Relaxed surfaces of IrPtGaTeS2 (P21)

Miller indices refer to the conventional cell with roughly a = 6.0 Å, b = 6.0 Å, c = 6.0 Å, beta = 90.6°. A slab's termination, or an adsorbate's site, needn't be the most stable one. Unless it was free, the lattice is the bulk crystal's, which may come from another functional.

A (100) slab (4 Ga, 4 Ir, 4 Pt, 8 S and 4 Te atoms), relaxed in r2SCAN:
24
Lattice="5.988 0 0 0 6.0141 0 0 0 24.7699" pbc="T T F"
S 2.232 2.299 7.132
S 5.134 0.835 7.215
Ir 3.052 0.171 7.916
Pt 0.004 2.897 7.914
Ga 3.65 3.711 8.411
Te 0.712 5.3 8.493
Te 3.751 0.712 10.191
Ga 0.739 2.245 10.329
Pt 3.013 3.054 10.9
Ir 0.047 5.92 10.963
S 5.332 3.655 11.533
S 2.272 5.219 11.6
S 5.266 0.537 13.17
S 2.338 2.101 13.237
Ir 3.041 5.85 13.807
Pt 0.019 2.702 13.869
Ga 3.733 3.511 14.441
Te 0.757 5.044 14.579
Te 3.706 0.457 16.277
Ga 0.656 2.045 16.359
Pt 2.998 2.859 16.856
Ir 0.058 5.585 16.854
S 5.226 3.458 17.638
S 2.14 4.922 17.555

A (20-1) slab (8 Ga, 8 Ir, 8 Pt, 16 S and 8 Te atoms), relaxed in r2SCAN:
48
Lattice="5.988 0 0 0 13.3666 0 0 0 24.9265" pbc="T T F"
Te 3.786 4.362 7.895
S 5.583 11.085 7.986
S 4.571 0.891 8.055
S 1.641 0.003 8.174
Ir 3.492 12.029 8.298
Pt 2.542 2.128 8.434
S 2.523 9.892 8.458
Ga 0.218 3.022 8.691
Te 0.884 6.438 8.68
Ga 3.939 8.103 8.743
Pt 0.247 8.963 8.685
Ir 5.978 12.711 9.7
Ir 3.117 6.095 9.856
S 5.341 5.746 10.702
Ga 3.664 2.506 10.805
Te 3.718 12.255 10.792
S 5.332 9.054 10.911
Pt 5.956 3.481 11.122
Pt 2.989 9.844 11.214
S 2.335 4.324 11.337
Ga 0.746 10.983 11.305
Te 0.72 1.054 11.399
S 2.272 7.571 11.555
Ir 0.007 7.266 12.422
Ir 3.001 0.727 12.505
S 5.266 0.422 13.372
Te 3.714 6.94 13.527
S 5.329 3.669 13.59
Ga 3.74 10.377 13.621
Pt 5.983 11.516 13.712
Pt 2.962 4.512 13.804
S 2.338 12.306 14.016
Ga 0.67 5.487 14.122
Te 0.724 9.105 14.134
S 2.347 2.247 14.224
Ir 0.123 1.899 15.07
Ir 2.984 8.649 15.227
Te 3.878 1.555 16.246
Ga 3.212 4.971 16.236
Pt 3.241 12.396 16.241
Ga 0.945 13.257 16.184
Pt 5.536 5.865 16.493
S 5.517 11.468 16.468
Ir 0.498 9.331 16.628
S 4.635 7.99 16.753
S 1.577 7.103 16.872
S 2.589 10.274 16.941
Te 0.792 3.631 17.031

A (10-1) slab (6 Ga, 6 Ir, 6 Pt, 12 S and 6 Te atoms), relaxed in r2SCAN:
36
Lattice="5.988 0 0 0 8.4374 0 0 0 27.2787" pbc="T T F"
S 2.325 3.533 7.295
S 5.798 5.372 7.289
Ir 5.937 7.24 8.393
Pt 0.258 3.431 8.47
Ga 3.739 2.591 8.722
Te 3.486 7.355 9.088
Te 0.726 1.024 9.333
Ir 3.008 1.102 10.542
S 5.217 4.26 10.451
Pt 2.924 5.214 10.515
Ga 0.63 6.219 10.484
S 5.224 1.055 11.454
S 2.195 3.123 11.563
Ir 5.942 3.085 12.5
S 2.263 8.362 12.517
Ga 3.636 6.492 12.623
Pt 5.921 7.464 12.566
Te 3.647 3.149 13.623
Te 0.653 5.275 13.655
Pt 2.927 0.96 14.713
Ga 0.642 1.932 14.656
S 5.257 0.062 14.762
Ir 2.948 5.338 14.778
S 5.189 5.301 15.715
S 2.23 7.368 15.825
Ir 0.014 7.322 16.737
Ga 3.624 2.205 16.794
Pt 5.918 3.21 16.764
S 2.223 4.163 16.828
Te 3.72 7.4 17.946
Te 0.492 1.069 18.191
Ga 0.745 5.832 18.556
Pt 3.252 4.993 18.809
Ir 2.943 1.183 18.886
S 2.804 3.051 19.99
S 5.319 4.891 19.983

A (010) slab (4 Ga, 4 Ir, 4 Pt, 8 S and 4 Te atoms), relaxed in r2SCAN with the first 12 atoms held:
24
Lattice="6.0141 0 0 -0.0859 6.0038 0 0 0 24.7586" pbc="T T F"
S 3.696 2.202 10.201
S 0.642 3.781 10.154
Ir 5.979 1.605 10.904
Pt 2.852 4.47 10.865
Ga 2.307 0.867 11.551
Te 5.157 5.249 11.611
S 5.287 2.223 13.148
S 2.232 3.802 13.195
Pt 3.076 1.534 13.859
Ir -0.051 4.398 13.898
Ga 3.622 5.137 14.545
Te 0.772 0.754 14.605
S 2.18 3.88 7.115
S 5.174 2.393 7.239
Pt 3.084 1.718 8.005
Ir 0.03 4.355 8.058
Te 0.712 0.811 8.514
Ga 3.643 5.153 8.463
S 0.581 3.786 16.262
S 3.707 2.283 16.384
Ir 5.919 1.617 16.8
Pt 2.841 4.504 16.859
Ga 2.148 0.791 17.259
Te 5.059 5.385 17.81
